Crystal record: Zn2SnSe2S2 (C2)

Zn2SnSe2S2 was modelled from Zn2SnSe4 (I-42m; itself a constructed crystal) by replacing 50% of the Se by S in an ordered pattern.

Method
The geometry is from HSE06 (our DFT code, 420 eV cutoff) under symmetry constraints. Single-point runs followed with G0W0@HSE06 (VASP). Values from r2SCAN (our DFT code) follow a separate relaxation.

Computing times, on virtual CPUs of a shared AMD EPYC server
Method | k-points | One run
HSE06 (our DFT code) | 4×4×4 | 81 s on 2 CPUs
r2SCAN (our DFT code) | 7×7×7 | 2.6 min on 1 CPU
r2SCAN+D3(BJ) (our DFT code) | 7×7×7 | 90 s on 1 CPU
M06-SX (VASP) | 3×3×3 | not given
G0W0@HSE06 (VASP) | 3×3×3 | not given
evGW0@PBEsol (VASP) | 3×3×3 | not given
One run is the wall time to compute the 7-atom cell from scratch, at fixed geometry with those k-points, plus any analysis of its bands, orbitals and charges, which differs between methods. Semilocal runs correct the energies, forces and stresses of HSE06 (our DFT code) and M06-SX (VASP) for a coarse k-mesh, and a single run's time leaves them out.

The G0W0@HSE06 gap is rough, as its basis and k-mesh aren't fully converged. The formation energy's elemental references include the S8 molecule.

Structure
data_Zn2SnSe2S2
_symmetry_space_group_name_H-M 'C2'
_symmetry_Int_Tables_number 5
_cell_length_a 12.22
_cell_length_b 5.592
_cell_length_c 5.627
_cell_angle_alpha 90
_cell_angle_beta 116.31
_cell_angle_gamma 90
loop_
_atom_site_label
_atom_site_fract_x
_atom_site_fract_y
_atom_site_fract_z
Zn1 0.2506 0.502 0.2408
S1 0.3725 0.7582 0.1246
Se1 0.3799 0.2355 0.6122
Sn1 0 0.0088 0

Properties
Property | HSE06 | G0W0@HSE06 | r2SCAN
Band gap (eV) | 2.35 | 2.89 | 1.73
Formation energy (eV/atom) | −0.677 | n/a | −0.696
Volume per atom (Å³) | 24.62 | n/a | 24.17
Harmonic-mean electron mass (m_e) | n/a | n/a | 0.225
Harmonic-mean hole mass (m_e) | n/a | n/a | 0.40

In HSE06 the gap is direct. The self-consistent evGW0@PBEsol in the program VASP gives a band gap of 2.54 eV.

Stability
At 0 K, HSE06 finds no imaginary vibration at the zone centre. Its HSE06 energy of mixing from Zn2SnSe4 and Zn2SnS4 in the I-42m structure is +4 meV/atom.